Relaxed structures: Fm-3m ZrN(100) on I-4 Ni3P(110)

8 cells of ZrN(100) on 3 of Ni3P(110), with [010] along [1-13]; the film is strained by +0.0% and −3.5% in the plane and +0.7% along its normal. The learned potential PET-MAD placed the film on the substrate, for up to three pairs of terminations. DFT then relaxed up to 6 Å on each side of the interface, with the rest of the substrate held and the rest of the film rigid, and the same atoms of each slab alone.

The interface (48 N, 72 Ni, 24 P and 48 Zr atoms), relaxed in r2SCAN+rVV10:
192
Lattice="6.4754 6.2539 0 -6.4754 6.2539 0 0 0 38.4" pbc="T T F"
Ni 0.021 2.955 6.832
Ni -5.281 5.364 6.787
Ni -0.964 5.364 6.787
Ni 3.353 5.364 6.787
Ni -2.138 9.209 6.832
Ni 2.179 9.209 6.832
P -3.13 4.735 6.959
P 1.187 4.735 6.959
P -0.972 10.989 6.959
Ni -3.214 6.916 7.068
Ni 1.103 6.916 7.068
Ni 5.42 6.916 7.068
P 1.118 1.2 7.382
P -1.04 7.455 7.382
P 3.276 7.455 7.382
Ni -2.061 3.033 7.862
Ni 2.256 3.033 7.862
Ni 0.097 9.287 7.862
Ni -4.333 4.324 8.915
Ni -0.016 4.324 8.915
Ni 4.301 4.324 8.915
Ni -2.15 5.585 8.855
Ni 2.167 5.586 8.855
Ni 0.008 11.839 8.855
Ni -0.011 1.933 9.218
Ni -2.169 8.187 9.218
Ni 2.148 8.187 9.218
Ni -4.331 6.961 9.346
Ni -0.014 6.961 9.346
Ni 4.303 6.961 9.346
Ni -2.116 3.341 10.247
Ni 2.201 3.341 10.247
Ni 0.042 9.594 10.247
P -3.323 5.221 10.579
P 0.994 5.221 10.579
P 5.311 5.221 10.579
P 1.157 1.642 11.109
P -1.001 7.896 11.109
P 3.316 7.896 11.109
Ni -5.475 5.622 11.157
Ni -1.158 5.622 11.157
Ni 3.159 5.622 11.157
Ni -0.979 1.045 11.534
Ni -0.021 3.453 11.475
Ni -3.137 7.299 11.534
Ni 1.18 7.299 11.534
Ni -2.18 9.707 11.475
Ni 2.137 9.707 11.475
Ni -3.135 5.223 12.844
Ni -0.984 11.477 12.832
Ni -2.158 2.834 12.861
Ni 2.144 2.845 12.853
Ni 1.159 5.233 12.857
Ni -0.007 9.088 12.873
P 3.311 4.639 13.246
Ni -5.491 6.941 13.206
Ni -1.158 6.937 13.197
Ni 3.143 6.938 13.216
P 1.158 10.896 13.239
P -1.005 4.649 13.272
P 1.024 7.321 13.819
P 5.333 7.316 13.8
P -3.307 7.356 13.765
Ni 0.046 2.955 14.14
Ni 2.216 9.208 14.129
Ni -2.107 9.232 14.196
Ni -4.33 5.623 14.967
Ni -0.034 5.646 15.023
Ni 4.3 5.593 14.971
Ni 2.08 4.363 15.107
Ni -0.027 10.632 15.12
Ni -2.203 4.366 15.16
Ni -4.376 8.221 15.44
Ni 4.264 8.257 15.437
Ni -2.161 6.976 15.513
Ni 0.025 8.282 15.461
Ni 0.043 0.769 15.598
Ni 2.238 6.973 15.63
Ni -0.075 3.34 16.542
Ni 2.228 9.648 16.485
Ni -1.906 9.564 16.663
P 3.219 5.103 16.876
P -1.16 5.176 16.94
P 1.044 11.46 16.866
P -1.144 1.61 17.276
Ni 5.371 5.607 17.273
Ni -3.32 5.737 17.311
P -3.173 7.904 17.307
P 1.231 7.885 17.332
Ni 1.026 5.638 17.353
Ni 2.078 3.38 17.491
Ni -0.916 7.294 17.527
Ni 0.897 0.902 17.993
Ni -2.274 3.491 18.007
Ni 3.339 7.035 17.991
Ni 0.27 9.731 18.083
Zr -1.06 5.327 19.726
Zr -4.299 5.299 19.787
Zr 2.12 5.265 19.844
Zr 5.356 5.27 19.832
Zr -1.028 2.175 19.925
Zr 2.197 2.191 19.947
Zr 2.114 8.425 19.921
N 0.577 0.596 20.044
N -2.692 3.713 20.02
Zr -1.129 8.398 19.953
N 3.741 6.855 20.069
N 0.523 9.999 20.054
N 0.512 3.735 20.175
N 3.791 3.76 20.157
N -2.692 6.831 20.188
N 0.534 6.85 20.213
N -1.079 2.162 22.238
N -4.316 5.287 22.228
N 5.395 5.3 22.236
N 2.151 8.422 22.237
Zr 0.543 0.591 22.333
N 2.157 2.169 22.26
Zr -2.694 3.736 22.318
N -1.086 5.286 22.271
N 2.153 5.293 22.256
Zr 3.767 6.855 22.331
N -1.084 8.423 22.267
Zr 0.537 9.998 22.33
Zr 0.529 3.741 22.352
Zr 3.776 3.749 22.365
Zr -2.7 6.83 22.355
Zr 0.529 6.843 22.351
N 0.536 0.603 24.651
Zr -1.083 2.166 24.651
Zr 2.155 2.166 24.651
N -2.702 3.73 24.651
N 0.536 3.73 24.651
N 3.774 3.73 24.651
Zr -4.32 5.293 24.651
Zr -1.083 5.293 24.651
Zr 2.155 5.293 24.651
Zr 5.393 5.293 24.651
N -2.701 6.857 24.651
N 0.536 6.857 24.651
N 3.774 6.857 24.651
Zr -1.083 8.42 24.651
Zr 2.155 8.42 24.651
N 0.536 9.984 24.651
Zr 0.536 0.603 26.958
N -1.083 2.166 26.958
N 2.155 2.166 26.958
Zr -2.702 3.73 26.958
Zr 0.536 3.73 26.958
Zr 3.774 3.73 26.958
N -4.32 5.293 26.958
N -1.083 5.293 26.958
N 2.155 5.293 26.958
N 5.393 5.293 26.958
Zr -2.701 6.857 26.958
Zr 0.536 6.857 26.958
Zr 3.774 6.857 26.958
N -1.083 8.42 26.958
N 2.155 8.42 26.958
Zr 0.536 9.984 26.958
Zr -1.084 2.165 29.245
Zr 2.154 2.165 29.245
Zr -4.322 5.292 29.245
Zr -1.084 5.292 29.245
Zr 2.154 5.292 29.245
Zr 5.392 5.292 29.245
Zr -1.084 8.419 29.245
Zr 2.154 8.419 29.245
N 0.537 0.602 29.278
N -2.7 3.729 29.278
N 0.537 3.729 29.278
N 3.775 3.729 29.278
N -2.7 6.856 29.278
N 0.537 6.856 29.278
N 3.775 6.856 29.278
N 0.537 9.983 29.278
Zr 0.537 0.603 31.445
Zr -2.701 3.73 31.445
Zr 0.537 3.73 31.445
Zr 3.774 3.73 31.445
Zr -2.701 6.857 31.445
Zr 0.537 6.857 31.445
Zr 3.774 6.857 31.445
Zr 0.537 9.984 31.445
N -1.08 2.167 31.661
N 2.158 2.167 31.661
N -4.317 5.294 31.661
N -1.08 5.294 31.661
N 2.158 5.294 31.661
N 5.396 5.294 31.661
N -1.08 8.421 31.661
N 2.158 8.421 31.661

The strained slab of Fm-3m ZrN(100) alone (48 N and 48 Zr atoms), relaxed in r2SCAN+rVV10:
96
Lattice="6.4754 6.2539 0 -6.4754 6.2539 0 0 0 25.6" pbc="T T F"
N 0.538 0.624 6.978
N -2.7 3.751 6.978
N 0.538 3.751 6.978
N 3.776 3.751 6.978
N -2.7 6.878 6.978
N 0.538 6.878 6.978
N 3.776 6.878 6.978
N 0.538 10.005 6.978
Zr -1.081 2.187 7.146
Zr 2.157 2.187 7.146
Zr -4.319 5.314 7.146
Zr -1.081 5.314 7.146
Zr 2.157 5.314 7.146
Zr 5.394 5.314 7.146
Zr -1.081 8.441 7.146
Zr 2.157 8.441 7.146
N -1.081 2.187 9.324
N 2.157 2.187 9.324
N -4.319 5.314 9.324
N -1.081 5.314 9.324
N 2.157 5.314 9.324
N 5.394 5.314 9.324
N -1.081 8.441 9.324
N 2.157 8.441 9.324
Zr 0.538 0.624 9.376
Zr -2.7 3.751 9.376
Zr 0.538 3.751 9.376
Zr 3.776 3.751 9.376
Zr -2.7 6.877 9.376
Zr 0.538 6.878 9.376
Zr 3.776 6.878 9.376
Zr 0.538 10.005 9.376
N 0.538 0.624 11.647
Zr -1.081 2.187 11.647
Zr 2.157 2.187 11.647
N -2.7 3.751 11.647
N 0.538 3.751 11.647
N 3.776 3.751 11.647
Zr -4.319 5.314 11.647
Zr -1.081 5.314 11.647
Zr 2.157 5.314 11.647
Zr 5.395 5.314 11.647
N -2.7 6.878 11.647
N 0.538 6.878 11.647
N 3.776 6.878 11.647
Zr -1.081 8.441 11.647
Zr 2.157 8.441 11.647
N 0.538 10.005 11.647
Zr 0.538 0.624 13.953
N -1.081 2.187 13.953
N 2.157 2.187 13.953
Zr -2.7 3.751 13.953
Zr 0.538 3.751 13.953
Zr 3.776 3.751 13.953
N -4.319 5.314 13.953
N -1.081 5.314 13.953
N 2.157 5.314 13.953
N 5.395 5.314 13.953
Zr -2.7 6.878 13.953
Zr 0.538 6.878 13.953
Zr 3.776 6.878 13.953
N -1.081 8.441 13.953
N 2.157 8.441 13.953
Zr 0.538 10.005 13.953
Zr -1.082 2.186 16.24
Zr 2.156 2.186 16.24
Zr -4.32 5.313 16.24
Zr -1.082 5.313 16.24
Zr 2.155 5.313 16.24
Zr 5.393 5.313 16.24
Zr -1.082 8.44 16.24
Zr 2.155 8.44 16.24
N 0.539 0.623 16.274
N -2.699 3.749 16.274
N 0.539 3.749 16.274
N 3.777 3.749 16.274
N -2.699 6.876 16.274
N 0.539 6.876 16.274
N 3.777 6.876 16.274
N 0.539 10.003 16.274
Zr 0.538 0.624 18.441
Zr -2.699 3.751 18.441
Zr 0.538 3.751 18.441
Zr 3.776 3.751 18.441
Zr -2.699 6.878 18.441
Zr 0.538 6.878 18.441
Zr 3.776 6.878 18.441
Zr 0.538 10.005 18.441
N -1.078 2.188 18.657
N 2.16 2.188 18.657
N -4.316 5.315 18.657
N -1.078 5.315 18.657
N 2.16 5.315 18.657
N 5.398 5.315 18.657
N -1.078 8.442 18.657
N 2.16 8.442 18.657
